Relaxed structures from a DFT study of S substituting for Si at the coincidence interface of B20 CoSi(001) with O-terminated α-quartz SiO2(0001)

They can include metastable forms and reference structures, such as a clean host or a free molecule. Learned potentials proposed many of the starting structures, and made any amorphous part.

A periodic cell (Co81O84SSi115, net moment 24.5 μB), relaxed in r2SCAN with the first 53 atoms held:
281
Lattice="8.7644 0 0 -4.3822 17.5288 0 0.4487 0.4788 22.386" pbc="T T T"
Si 4.961 2.106 0.055
Si 5.24 7.024 0.192
Co 1.742 8.999 0.379
Si 0.798 11.449 0.407
Si 0.875 2.585 0.453
Si -3.545 15.672 0.505
Si 0.904 15.664 0.513
Co 1.72 0.313 0.612
Co 6.08 4.742 0.554
Co 1.71 4.808 0.555
Si 0.775 6.864 0.585
Co 6.117 9.206 0.722
Co 1.696 13.531 0.729
Co 6.09 0.322 0.773
Co -2.66 13.545 0.801
Si -0.496 4.602 1.247
Si 8.269 0.207 1.279
Si -0.508 8.976 1.32
Si 3.877 13.313 1.329
Si 3.868 0.141 1.441
Co 3.057 2.437 1.383
Si 3.843 4.599 1.356
Co -1.408 6.84 1.446
Co 3.075 6.915 1.446
Si 3.875 9.056 1.356
Co -1.292 11.284 1.366
Si -0.504 13.457 1.439
Co 7.423 2.461 1.516
Co 2.893 11.208 1.535
Co -1.381 15.606 1.588
Co 3.031 15.618 1.562
Si 5.923 9.866 20.24
Si 1.779 1.91 20.289
Si 1.935 6.838 20.293
Si 1.665 12.05 20.29
Si -2.712 14.77 20.303
Si 1.408 17.558 20.334
Si 5.902 5.007 20.362
O 5.599 11.293 20.96
O 2.257 5.487 21.055
O 2.32 0.68 21.152
O 5.605 1.396 21.216
O 0.958 2.953 21.24
O -2.026 13.551 21.185
O 5.63 6.295 21.336
O 5.339 15.816 21.296
O 1.158 16.252 21.252
O 1.503 8 21.426
O 6.083 8.739 21.401
O 1.635 10.843 21.438
O 1.351 13.187 21.415
O 6.093 3.86 21.544
Si -2.283 12.115 22.076
Co 0.809 1.563 2.691
Co 5.179 1.575 2.741
Si 1.699 3.8 2.687
Si 6.032 3.771 2.677
Co 0.806 5.926 2.73
Co 5.168 5.912 2.716
Si 6.026 8.148 2.748
Si 1.685 8.172 2.709
Co 0.769 10.274 2.671
Co 5.174 10.331 2.797
Si -2.739 12.509 2.779
Si 1.652 12.555 2.8
Co 5.141 14.694 2.804
Si -2.731 16.939 2.775
Si 1.683 16.929 2.806
Co 0.784 14.71 2.856
Si 3.036 1.586 3.543
Si -1.339 5.962 3.534
Si -1.37 10.343 3.54
Si 7.432 1.578 3.561
Co -0.429 3.717 3.629
Co 3.928 3.713 3.62
Si 3.04 5.973 3.551
Co -0.439 8.106 3.637
Co 3.927 8.099 3.648
Si 3.031 10.339 3.588
Si -1.371 14.726 3.647
Si 3.029 14.732 3.636
Co -0.459 12.463 3.678
Co 3.906 12.477 3.718
Co -0.442 16.868 3.711
Co 3.938 16.879 3.69
Co 6.125 4.623 4.847
Co 1.728 0.286 4.916
Co 6.115 0.285 4.936
Si 0.867 2.409 4.934
Si 5.234 2.404 4.939
Co 1.736 4.635 4.876
Co 1.717 9.041 4.896
Co 6.087 9.011 4.908
Si 0.855 6.767 4.956
Si 5.232 6.758 4.95
Si 0.828 11.153 4.988
Si 5.237 11.162 5.002
Co -2.684 13.411 4.955
Co 1.72 13.39 4.962
Si -3.564 15.552 5.035
Si 0.839 15.554 5.064
Si 3.843 0.201 5.844
Si 8.211 0.203 5.85
Co 2.993 2.433 5.805
Co 7.363 2.465 5.793
Si -0.507 4.605 5.754
Si 3.866 4.585 5.756
Co -1.393 6.81 5.784
Co 2.992 6.811 5.817
Si 3.851 8.946 5.791
Si -0.548 8.971 5.769
Si -0.523 13.358 5.817
Si 3.852 13.375 5.847
Co -1.394 11.211 5.86
Co 2.937 11.23 5.877
Co -1.43 15.638 5.854
Co 2.964 15.626 5.889
Co 0.775 1.534 7.026
Co 5.207 1.513 7.051
Co 0.839 5.891 7.101
Co 5.205 5.876 7.091
Si 6.048 8.117 7.123
Co 0.815 10.217 7.092
Co 5.13 10.271 7.118
Si 1.67 3.719 7.154
Si 6.078 3.737 7.17
Si 1.694 8.1 7.167
Si -2.747 12.526 7.202
Co 0.787 14.68 7.187
Co 5.122 14.729 7.213
Si -2.745 16.957 7.275
Si 1.637 12.476 7.391
Si 1.666 16.946 7.356
Si -1.422 14.653 7.835
Co 3.943 3.718 7.921
Co -0.446 3.761 7.932
Si 7.45 5.949 7.947
Si 3.135 1.601 7.966
Si 7.407 1.63 7.992
Si 3.024 5.899 7.955
Co -0.453 8.067 7.955
Si 2.993 10.274 7.971
Si -1.261 10.389 8.036
Co 3.899 12.463 8.017
Si 2.928 14.679 7.968
Co 3.904 8.03 8.073
Co -0.548 12.57 8.053
Co -0.502 16.82 8.211
Co 3.869 16.983 8.199
Co 6.132 9.031 9.18
Co 1.795 0.517 9.309
Co 6.213 4.595 9.292
Si 5.341 6.757 9.35
Co 1.737 4.528 9.36
Si 0.848 6.774 9.432
Co 1.748 8.905 9.386
Co -2.745 13.381 9.354
Co 0.665 11.098 9.508
Si 5.229 11.101 9.467
Co 1.677 15.941 9.516
Co 5.739 0.824 9.587
Co 1.898 13.34 9.613
Si -2.641 15.789 9.634
Co -0.326 14.575 9.788
Co 4.043 15.026 9.836
Si 4.079 4.698 9.915
Co 7.803 2.479 10.05
Si -0.516 9.08 10.018
Co 2.96 11.05 10.02
Co 3.411 2.418 10.137
Co -1.315 6.958 10.142
Si -0.447 4.763 10.173
Co 2.993 6.664 10.222
Si 4.021 9.016 10.163
Si -1.022 12.372 10.395
Si 3.239 17.293 10.391
Si -0.628 17.544 10.428
S 1.246 2.393 10.503
Si 4.061 12.889 10.61
Si 5.847 2.258 11.267
Si 1.602 14.699 11.354
Si 1.908 5.19 11.482
Si 1.64 10.019 11.469
O 4.063 8.046 11.585
O 0.241 4.998 11.944
O 3.884 17.584 11.883
O 4.429 2.807 11.994
O 7.125 6.809 12.025
O -1.284 12.083 12.004
O -0.986 17.098 11.995
O 4.354 12.817 12.236
O 0.163 14.814 12.178
O 0.192 9.963 12.288
O 2.62 14.755 12.634
O 6.73 2.031 12.655
O 2.603 4.528 12.79
O 2.536 9.694 12.819
Si -0.666 6.023 12.972
Si 7.942 1.049 13.136
Si 3.667 8.582 13.092
Si -0.542 11.156 13.107
Si -0.439 16.029 13.089
Si 3.732 3.497 13.313
Si 3.687 13.771 13.349
O 0.438 1.942 13.608
O 0.495 6.894 13.684
O 4.923 9.262 13.803
O 0.522 12.072 13.902
O 3.063 7.396 14.008
O 4.789 14.716 14.006
O 0.653 16.83 13.954
O 4.838 4.322 14.111
O 7.406 5.044 14.056
O -1.516 10.418 14.132
O -1.482 15.337 14.094
O 3.002 2.362 14.186
O 3.102 17.678 14.388
O 2.991 12.852 14.468
Si 1.532 2.04 14.803
Si 1.663 7.087 14.779
Si 6.058 9.646 14.872
Si -2.681 14.68 14.947
Si 6.172 4.582 14.984
Si 1.618 12.277 15.072
Si 1.756 17.132 15.089
O 1.579 0.601 15.509
O -2.401 13.165 15.469
O 1.845 5.741 15.632
O 6.575 8.285 15.58
O 6.553 3.206 15.729
O 1.256 8.316 15.736
O 1.961 10.869 15.765
O 1.16 3.2 15.863
O 2.111 15.761 15.856
O 5.837 5.758 16.035
O 5.499 10.677 15.985
O 5.59 0.747 16.093
O 1.046 13.34 16.151
O -2.989 15.576 16.241
Si 5.87 12.121 16.618
Si 1.434 4.575 16.671
Si 6.102 7.206 16.692
Si 1.485 9.617 16.654
Si -3.013 17.107 16.736
Si 5.98 2.147 16.818
Si 1.482 14.707 16.909
O 4.71 7.709 17.337
O 4.512 12.633 17.323
O 0.07 4.965 17.448
O 0.091 10.004 17.369
O 4.663 2.762 17.503
O 0.16 15.365 17.547
O 4.326 17.329 17.464
O 2.665 4.446 17.703
O 2.626 9.317 17.746
O -1.694 11.947 17.701
O -1.738 17.292 17.7
O 7.261 7.069 17.811
O 7.147 1.905 17.902
O 2.611 14.366 18.016
Si 3.81 8.476 18.433
Si -0.638 10.965 18.437
Si 3.761 3.611 18.542
Si -0.538 5.99 18.547
Si 3.775 13.379 18.549
Si -0.679 16.377 18.496
Si 8.145 0.83 18.587
O 0.687 1.564 19.142
O 0.338 17.451 19.139
O 4.733 9.535 19.232
O 0.463 11.853 19.229
O 4.739 4.65 19.331
O 0.667 6.766 19.267
O 4.905 14.197 19.337
O 3.202 7.413 19.464
O -1.431 10.01 19.475
O 3.053 12.277 19.51
O -1.49 15.428 19.509
O 3.043 2.637 19.576
O 7.311 5.171 19.606
O 2.91 17.57 19.715

A periodic cell (Co81O84SSi115, net moment 22.4 μB), relaxed in r2SCAN with the first 53 atoms held:
281
Lattice="8.7644 0 0 -4.3822 17.5288 0 0.4487 0.4788 22.386" pbc="T T T"
Si 4.961 2.106 0.055
Si 5.24 7.024 0.192
Co 1.742 8.999 0.379
Si 0.798 11.449 0.407
Si 0.875 2.585 0.453
Si -3.545 15.672 0.505
Si 0.904 15.664 0.513
Co 1.72 0.313 0.612
Co 6.08 4.742 0.554
Co 1.71 4.808 0.555
Si 0.775 6.864 0.585
Co 6.117 9.206 0.722
Co 1.696 13.531 0.729
Co 6.09 0.322 0.773
Co -2.66 13.545 0.801
Si -0.496 4.602 1.247
Si 8.269 0.207 1.279
Si -0.508 8.976 1.32
Si 3.877 13.313 1.329
Si 3.868 0.141 1.441
Co 3.057 2.437 1.383
Si 3.843 4.599 1.356
Co -1.408 6.84 1.446
Co 3.075 6.915 1.446
Si 3.875 9.056 1.356
Co -1.292 11.284 1.366
Si -0.504 13.457 1.439
Co 7.423 2.461 1.516
Co 2.893 11.208 1.535
Co -1.381 15.606 1.588
Co 3.031 15.618 1.562
Si 5.923 9.866 20.24
Si 1.779 1.91 20.289
Si 1.935 6.838 20.293
Si 1.665 12.05 20.29
Si -2.712 14.77 20.303
Si 1.408 17.558 20.334
Si 5.902 5.007 20.362
O 5.599 11.293 20.96
O 2.257 5.487 21.055
O 2.32 0.68 21.152
O 5.605 1.396 21.216
O 0.958 2.953 21.24
O -2.026 13.551 21.185
O 5.63 6.295 21.336
O 5.339 15.816 21.296
O 1.158 16.252 21.252
O 1.503 8 21.426
O 6.083 8.739 21.401
O 1.635 10.843 21.438
O 1.351 13.187 21.415
O 6.093 3.86 21.544
Si -2.283 12.115 22.076
Co 0.816 1.564 2.697
Co 5.183 1.573 2.748
Si 1.702 3.797 2.692
Si 6.035 3.769 2.684
Co 0.809 5.923 2.73
Co 5.173 5.912 2.717
Si 6.025 8.145 2.745
Si 1.683 8.169 2.707
Co 0.768 10.274 2.666
Co 5.17 10.331 2.788
Si -2.741 12.51 2.774
Si 1.652 12.557 2.793
Co 0.786 14.713 2.85
Co 5.144 14.696 2.798
Si -2.723 16.944 2.779
Si 1.689 16.933 2.81
Si -1.335 5.959 3.535
Si -1.373 10.342 3.529
Si 3.041 1.588 3.558
Si 7.437 1.577 3.569
Co -0.423 3.707 3.641
Co 3.934 3.709 3.621
Si 3.043 5.966 3.552
Co -0.441 8.105 3.635
Co 3.923 8.098 3.644
Si 3.027 10.337 3.583
Si -1.367 14.729 3.644
Si 3.033 14.735 3.63
Co -0.459 12.468 3.666
Co 3.902 12.478 3.705
Co -0.434 16.873 3.714
Co 3.945 16.882 3.684
Co 1.731 0.28 4.928
Co 6.123 0.284 4.947
Co 1.741 4.628 4.883
Co 6.134 4.624 4.857
Si 0.859 6.765 4.948
Si 5.237 6.76 4.944
Co 1.707 9.042 4.894
Co 6.081 9.011 4.9
Co -2.682 13.408 4.941
Co 1.718 13.394 4.949
Si 0.877 2.4 4.966
Si 5.236 2.401 4.957
Si 0.825 11.159 4.971
Si 5.228 11.164 4.982
Si -3.551 15.551 5.023
Si 0.845 15.556 5.061
Si 8.242 0.19 5.843
Co 3.018 2.418 5.845
Co 7.365 2.457 5.808
Si -0.501 4.602 5.752
Si 3.871 4.571 5.759
Co -1.376 6.832 5.805
Co 2.987 6.816 5.813
Si -0.554 8.982 5.76
Si 3.841 8.953 5.778
Co -1.407 11.219 5.824
Si -0.524 13.356 5.812
Si 3.847 13.371 5.832
Si 3.847 0.2 5.857
Co 2.928 11.235 5.861
Co -1.409 15.622 5.853
Co 2.97 15.614 5.874
Co 0.772 1.526 7.097
Co 5.226 1.496 7.083
Si 1.692 3.725 7.133
Co 0.832 5.892 7.098
Co 5.189 5.879 7.07
Si 6.025 8.13 7.099
Co 0.784 10.24 7.073
Co 5.114 10.288 7.094
Si 6.094 3.722 7.207
Si 1.676 8.116 7.175
Si -2.754 12.53 7.201
Co 0.782 14.67 7.181
Co 5.139 14.7 7.17
Si -2.723 16.923 7.236
Si 1.674 16.921 7.344
Si 1.628 12.49 7.367
Co -0.422 3.762 7.947
Si 3.038 5.927 7.944
Si 7.462 5.976 7.931
Si -1.404 14.64 7.856
Si 7.407 1.513 7.982
Co 3.945 3.704 7.965
Co -0.481 8.142 8.041
Co 3.898 8.059 8.044
Si 2.972 10.286 7.954
Si -1.322 10.404 7.968
Co 3.87 12.474 8.005
Si 2.932 14.669 7.956
Si 3.166 1.569 8.051
Co -0.555 12.518 8.05
Co 3.907 16.892 8.144
Co -0.488 16.833 8.194
Co 6.175 4.72 9.249
Co 6.088 9.042 9.166
Co 1.711 0.429 9.255
Co 1.718 4.595 9.293
Si 5.256 6.776 9.335
Si 0.842 6.731 9.404
Co 1.754 8.915 9.364
Si 5.207 11.134 9.445
Co -2.736 13.39 9.363
Si 0.694 2.414 9.537
Co 0.649 11.049 9.529
Co 1.76 15.995 9.473
Co 5.429 0.871 9.635
Co 1.773 13.322 9.627
Si -2.705 15.74 9.623
Co 7.153 2.661 9.847
Si 4.033 4.692 9.941
Co -0.354 14.755 9.851
Co 3.989 14.942 9.864
Co 2.96 11.069 10.025
Co -1.353 6.929 10.118
S -0.715 9.048 10.054
Co 3.048 2.474 10.217
Si -0.496 4.68 10.208
Co 2.969 6.673 10.23
Si 3.989 9.031 10.156
Si 3.209 17.664 10.207
Si -0.926 12.569 10.407
Si -0.843 17.569 10.508
Si 4.063 12.864 10.681
Si 1.626 14.825 11.337
Si 5.706 2.152 11.429
Si 1.895 5.121 11.441
O 4.021 8.03 11.565
Si 1.841 10.204 11.619
O 3.809 17.69 11.762
O 0.208 4.952 11.91
O 4.278 2.827 12.002
O 7.066 6.752 12.017
O -1.23 12.164 11.982
O -1.147 17.112 12.087
O 0.173 14.924 12.152
O 4.341 12.819 12.31
O 0.402 10.188 12.374
O 2.625 14.799 12.632
O 6.503 1.869 12.843
O 2.531 4.556 12.829
O 2.71 9.754 12.933
Si -0.704 5.981 12.951
Si 7.868 1.003 13.116
Si 3.721 8.52 13.113
Si -0.514 11.27 13.129
Si -0.478 16.059 13.126
Si 3.652 3.518 13.356
Si 3.661 13.81 13.384
O 0.349 1.939 13.584
O 0.45 6.858 13.67
O 5.043 9.058 13.814
O 7.381 4.979 14.02
O 3.028 7.347 13.976
O -1.51 10.422 14.05
O 0.409 12.244 14.023
O 4.775 14.741 14.042
O 0.618 16.861 13.981
O 4.792 4.303 14.144
O -1.466 15.291 14.129
O 2.916 2.373 14.205
O 3.146 17.537 14.341
O 2.927 12.917 14.502
Si 1.439 2.029 14.792
Si 1.629 7.056 14.757
Si 6.124 9.624 14.856
Si 6.15 4.582 14.98
Si -2.688 14.672 14.973
Si 1.577 12.319 15.134
Si 1.776 17.102 15.078
O 1.516 0.586 15.49
O -2.418 13.154 15.476
O 1.806 5.716 15.623
O 1.25 8.3 15.71
O 6.693 8.335 15.654
O 1.915 10.859 15.716
O 6.543 3.236 15.766
O 2.084 15.721 15.848
O 1.077 3.181 15.867
O 5.492 10.673 15.916
O 5.853 5.81 15.98
O 5.67 0.743 16.084
O 1.06 13.306 16.302
O -2.979 15.565 16.273
Si 1.483 9.604 16.624
Si 5.854 12.094 16.606
Si 1.41 4.549 16.667
Si 6.135 7.227 16.697
Si -3.025 17.105 16.736
Si 5.997 2.144 16.829
Si 1.492 14.717 16.965
O 4.731 7.726 17.323
O 4.498 12.603 17.322
O 0.107 9.983 17.379
O 4.662 2.72 17.516
O 0.069 4.947 17.475
O 4.318 17.32 17.475
O 0.174 15.39 17.586
O 2.669 4.407 17.667
O 2.647 9.32 17.699
O -1.707 11.902 17.683
O -1.736 17.316 17.681
O 7.25 7.041 17.846
O 7.159 1.918 17.921
O 2.649 14.414 18.054
Si 3.815 8.479 18.416
Si -0.634 10.948 18.434
Si 3.765 3.598 18.535
Si 3.784 13.374 18.55
Si -0.69 16.405 18.504
Si 8.147 0.828 18.595
Si -0.535 5.973 18.569
O 0.693 1.557 19.142
O 4.729 9.535 19.233
O 0.456 11.847 19.233
O 0.324 17.479 19.15
O 4.748 4.646 19.315
O 0.664 6.764 19.276
O 4.929 14.169 19.333
O 3.19 7.418 19.442
O -1.428 10 19.478
O 3.048 12.276 19.506
O -1.505 15.456 19.511
O 3.042 2.648 19.587
O 7.325 5.153 19.634
O 2.909 17.565 19.718

A periodic cell (Co81O84SSi115, net moment 22.4 μB), relaxed in r2SCAN with the first 53 atoms held:
281
Lattice="8.7644 0 0 -4.3822 17.5288 0 0.4487 0.4788 22.386" pbc="T T T"
Si 4.961 2.106 0.055
Si 5.24 7.024 0.192
Co 1.742 8.999 0.379
Si 0.798 11.449 0.407
Si 0.875 2.585 0.453
Si -3.545 15.672 0.505
Si 0.904 15.664 0.513
Co 1.72 0.313 0.612
Co 6.08 4.742 0.554
Co 1.71 4.808 0.555
Si 0.775 6.864 0.585
Co 6.117 9.206 0.722
Co 1.696 13.531 0.729
Co 6.09 0.322 0.773
Co -2.66 13.545 0.801
Si -0.496 4.602 1.247
Si 8.269 0.207 1.279
Si -0.508 8.976 1.32
Si 3.877 13.313 1.329
Si 3.868 0.141 1.441
Co 3.057 2.437 1.383
Si 3.843 4.599 1.356
Co -1.408 6.84 1.446
Co 3.075 6.915 1.446
Si 3.875 9.056 1.356
Co -1.292 11.284 1.366
Si -0.504 13.457 1.439
Co 7.423 2.461 1.516
Co 2.893 11.208 1.535
Co -1.381 15.606 1.588
Co 3.031 15.618 1.562
Si 5.923 9.866 20.24
Si 1.779 1.91 20.289
Si 1.935 6.838 20.293
Si 1.665 12.05 20.29
Si -2.712 14.77 20.303
Si 1.408 17.558 20.334
Si 5.902 5.007 20.362
O 5.599 11.293 20.96
O 2.257 5.487 21.055
O 2.32 0.68 21.152
O 5.605 1.396 21.216
O 0.958 2.953 21.24
O -2.026 13.551 21.185
O 5.63 6.295 21.336
O 5.339 15.816 21.296
O 1.158 16.252 21.252
O 1.503 8 21.426
O 6.083 8.739 21.401
O 1.635 10.843 21.438
O 1.351 13.187 21.415
O 6.093 3.86 21.544
Si -2.283 12.115 22.076
Co 0.805 1.562 2.7
Si 1.693 3.797 2.695
Si 6.023 3.768 2.682
Co 0.798 5.922 2.732
Co 5.162 5.913 2.715
Si 6.018 8.145 2.741
Si 1.681 8.169 2.705
Co 0.768 10.274 2.666
Co 5.173 1.574 2.754
Co 5.167 10.332 2.788
Si -2.745 12.509 2.768
Si 1.652 12.556 2.79
Co 0.784 14.709 2.848
Co 5.141 14.704 2.795
Si -2.73 16.945 2.781
Si 1.677 16.93 2.801
Si -1.349 5.955 3.532
Si -1.374 10.342 3.527
Si 3.023 1.591 3.562
Si 7.424 1.59 3.572
Co -0.433 3.71 3.647
Co 3.917 3.712 3.62
Si 3.029 5.966 3.554
Co -0.445 8.105 3.627
Co 3.917 8.102 3.642
Si 3.023 10.338 3.583
Si -1.367 14.728 3.637
Si 3.027 14.73 3.623
Co -0.451 12.463 3.665
Co 3.894 12.479 3.702
Co -0.444 16.879 3.704
Co 3.922 16.882 3.7
Co 1.701 0.279 4.929
Co 6.114 0.281 4.926
Co 1.71 4.633 4.892
Co 6.112 4.623 4.856
Si 5.22 6.763 4.934
Co 1.702 9.043 4.893
Co 6.077 9.013 4.894
Co -2.679 13.408 4.926
Si 0.85 2.402 4.982
Si 5.211 2.406 4.956
Si 0.842 6.765 4.95
Si 0.826 11.152 4.981
Si 5.227 11.165 4.98
Co 1.721 13.403 4.962
Si -3.552 15.555 5.008
Si 0.83 15.557 5.046
Si 3.809 0.208 5.836
Si 8.227 0.223 5.843
Co 2.973 2.435 5.846
Co 7.341 2.476 5.824
Si -0.525 4.601 5.775
Si 3.837 4.576 5.758
Co -1.398 6.829 5.768
Co 2.968 6.823 5.808
Si -0.554 8.982 5.753
Si 3.839 8.958 5.776
Co -1.4 11.204 5.816
Si -0.521 13.351 5.795
Si 3.852 13.365 5.824
Co -1.412 15.627 5.843
Co 2.929 11.238 5.864
Co 2.945 15.628 5.862
Co 5.152 5.901 7.047
Co 0.757 1.548 7.132
Co 5.143 1.493 7.055
Co 0.807 5.898 7.119
Si 6.026 8.138 7.104
Co 0.797 10.231 7.096
Co 5.126 10.287 7.096
Co 5.137 14.697 7.14
Si 1.659 3.744 7.187
Si 6.023 3.722 7.185
Si 1.675 8.123 7.163
Si -2.743 12.52 7.17
Co 0.829 14.668 7.183
Si -2.763 16.913 7.23
Si 1.632 16.936 7.313
Si 1.647 12.473 7.42
Si -1.405 14.616 7.797
Si 7.419 6.004 7.89
Si 7.313 1.552 7.96
Co 3.897 3.723 7.962
Si 3.021 5.947 7.95
Co -0.477 8.091 7.973
Co 3.878 8.097 8.036
Si 2.988 10.299 7.961
Si -1.305 10.402 7.978
Co -0.566 12.548 7.987
Co 3.922 12.465 7.996
Si 3.01 14.704 7.965
Si 3.113 1.581 8.07
Co -0.468 3.787 8.059
Co 3.846 16.942 8.075
Co -0.52 16.763 8.229
Co 6.128 4.748 9.166
Co 6.116 9.052 9.177
Co 1.692 0.327 9.278
Si 5.259 6.822 9.317
Co -2.722 13.388 9.341
Co 1.724 4.662 9.361
Si 0.858 6.836 9.397
Co 1.718 8.967 9.383
Si 0.786 2.37 9.498
Si 5.23 11.122 9.455
Co 0.668 11.183 9.509
Co 1.736 15.969 9.487
Co 5.638 0.664 9.568
Co 2.017 13.426 9.577
Co -0.257 14.497 9.748
Si -2.412 15.675 9.707
Co 7.271 2.53 9.915
Si 4.012 4.715 9.934
Co 4.157 15.192 9.854
Si -0.544 9.207 9.988
Co 2.961 11.12 9.995
Si 8.027 0.314 10.21
Co 3.045 2.462 10.22
S -0.796 4.477 10.219
Co 2.999 6.757 10.192
Co -1.349 6.987 10.25
Si 3.996 9.067 10.162
Si -1.05 12.351 10.399
Si -0.747 17.631 10.475
Si 4.102 12.976 10.567
Si 1.64 14.718 11.341
Si 5.788 1.94 11.403
Si 1.581 10.101 11.443
Si 1.98 5.267 11.547
O 4.008 8.111 11.596
O 3.979 17.613 11.832
O 4.372 2.653 11.947
O -1.312 12.098 12.01
O -1.02 17.098 12.039
O 7.237 6.913 12.08
O 0.193 14.836 12.139
O 4.352 12.85 12.198
O 0.155 9.968 12.295
O 0.65 5.396 12.443
O 2.662 14.817 12.607
O 2.964 4.644 12.68
O 6.521 1.675 12.845
O 2.536 9.854 12.77
Si -0.616 6.149 13.13
Si 3.523 8.623 13.09
Si -0.63 11.13 13.117
Si -0.43 16.013 13.095
Si 7.93 0.911 13.16
Si 3.79 3.424 13.288
Si 3.67 13.773 13.33
O 0.312 1.952 13.634
O 2.742 7.427 13.836
O 7.366 5.01 13.983
O 4.745 9.152 13.963
O -1.695 10.367 14.02
O 0.392 12.007 14.003
O 0.663 16.775 13.991
O 2.873 2.377 14.081
O 4.774 14.661 14.052
O -1.48 15.279 14.061
O 4.922 4.056 14.194
O 0.088 7.178 14.17
O 2.887 12.841 14.374
O 3.214 17.441 14.379
Si 1.453 2.049 14.786
Si 1.527 7.135 14.881
Si 5.96 9.625 14.899
Si 6.221 4.548 15.004
Si -2.671 14.658 14.954
Si 1.57 12.254 15.08
Si 1.809 17.079 15.09
O 1.555 0.608 15.491
O -2.377 13.157 15.498
O 1.817 5.706 15.564
O 6.551 8.323 15.642
O 1.993 10.865 15.773
O 1.134 3.186 15.883
O 6.695 3.266 15.859
O 2.102 15.729 15.913
O 5.701 0.782 16.023
O 5.801 5.78 15.969
O 1.462 8.281 15.995
O 5.464 10.698 16
O 1.043 13.311 16.186
O -2.96 15.584 16.23
Si 5.85 12.13 16.64
Si 1.434 4.575 16.654
Si 6.055 7.2 16.693
Si -3.011 17.115 16.723
Si 6.032 2.153 16.832
Si 1.537 9.678 16.757
Si 1.457 14.681 16.95
O 4.641 7.709 17.311
O 4.484 12.668 17.312
O 0.095 10.059 17.375
O 4.675 2.74 17.479
O 0.087 4.99 17.452
O 4.331 17.315 17.47
O 0.126 15.344 17.557
O 2.686 4.445 17.666
O -1.738 11.949 17.747
O -1.732 17.309 17.684
O 7.197 7.033 17.829
O 2.641 9.476 17.907
O 7.129 1.869 17.972
O 2.57 14.355 18.078
Si 3.799 8.494 18.444
Si 3.771 3.599 18.515
Si -0.651 10.987 18.46
Si -0.689 16.386 18.494
Si 8.151 0.796 18.612
Si -0.548 5.993 18.554
Si 3.762 13.38 18.566
O 0.346 17.448 19.13
O 0.689 1.541 19.154
O 4.776 9.512 19.216
O 0.454 11.884 19.237
O 4.75 4.634 19.319
O 0.651 6.779 19.279
O 4.903 14.193 19.343
O 3.195 7.414 19.459
O -1.412 10.017 19.505
O 3.064 12.261 19.526
O -1.503 15.451 19.515
O 3.033 2.639 19.554
O 7.321 5.16 19.623
O 2.922 17.533 19.742
